Relaxed structures: In0.9375Ga0.0625As/In0.25Al0.75As0.75Sb0.25 on InAs(001)

Each layer is strained to the substrate's lattice, and an alloy is one quasirandom cell.

A superlattice of the two layers (Al20As41GaIn27Sb7), relaxed in r2SCAN:
96
Lattice="8.6069 0 0 0 8.6069 0 0 0 35.1208" pbc="T T T"
In 4.333 4.309 0.643
In 4.298 8.605 0.603
In 0.016 0 0.788
In 8.585 4.309 0.839
As 2.207 0.011 2.239
As 6.41 0.002 2.212
As 2.206 4.295 2.24
As 6.403 4.305 2.277
In 2.183 6.456 3.75
In 6.426 2.136 3.769
In 2.185 2.154 3.797
In 6.427 6.473 3.759
As 0.002 6.46 5.24
As 4.325 2.148 5.348
As 8.59 2.149 5.285
As 4.304 6.461 5.302
In 4.329 4.327 6.837
In 8.582 4.327 6.796
In 4.327 8.585 6.844
In 8.584 8.585 6.802
As 2.142 0 8.3
As 2.142 4.304 8.298
As 6.465 4.404 8.393
As 6.465 8.507 8.395
In 2.148 2.15 9.81
In 6.457 2.152 9.818
In 2.148 6.457 9.809
Ga 6.458 6.455 9.816
As 4.399 6.458 11.235
As 8.509 6.459 11.233
As 0.002 2.147 11.325
As 4.299 2.148 11.328
In 4.309 4.327 12.807
In 8.598 4.327 12.791
In 4.325 8.582 12.82
In 8.582 8.582 12.81
As 2.139 4.324 14.326
As 6.464 4.303 14.315
As 2.142 8.585 14.32
As 6.46 8.603 14.368
In 2.133 2.146 15.842
In 6.467 2.177 15.852
In 6.468 6.425 15.852
In 2.132 6.459 15.878
As 4.306 2.17 17.366
As 8.596 2.157 17.43
As 4.315 6.433 17.367
As 8.587 6.446 17.435
Al 4.395 8.6 18.598
Al 4.298 4.307 18.68
Al 8.601 4.306 18.74
Al 8.5 8.602 18.718
As 2.175 4.314 20.047
As 6.421 4.31 20.009
Sb 2.204 8.591 20.078
As 6.386 8.595 20.07
Al 6.338 2.188 21.345
Al 6.341 6.41 21.393
Al 2.273 2.264 21.453
Al 2.267 6.337 21.509
Sb 8.575 2.1 22.781
As 4.34 2.284 22.818
As 4.342 6.31 22.89
Sb 8.57 6.497 22.873
In 4.381 0.024 24.246
Al 8.48 0.037 24.406
Al 4.334 4.258 24.355
In 8.598 4.256 24.506
Sb 2.085 0.089 25.842
As 2.292 4.199 25.842
As 6.326 4.199 25.841
As 6.497 0.106 25.855
Al 6.437 2.183 27.26
In 6.444 6.432 27.258
Al 2.18 2.252 27.362
In 2.174 6.363 27.361
As 8.574 2.21 28.649
As 4.345 2.173 28.656
As 4.347 6.442 28.833
As 8.574 6.418 28.826
Al 4.402 0.04 29.982
Al 8.504 0.042 29.997
Al 4.342 4.272 30.057
Al 8.574 4.275 30.113
Sb 2.169 0.023 31.403
As 6.429 0.024 31.405
As 2.192 4.285 31.376
As 6.423 4.285 31.435
Al 6.361 6.454 32.733
Al 6.359 2.157 32.766
Al 2.264 2.268 32.83
Al 2.262 6.343 32.791
As 4.327 2.172 34.189
Sb 8.599 2.178 34.208
As 4.324 6.44 34.163
Sb 8.602 6.433 34.188
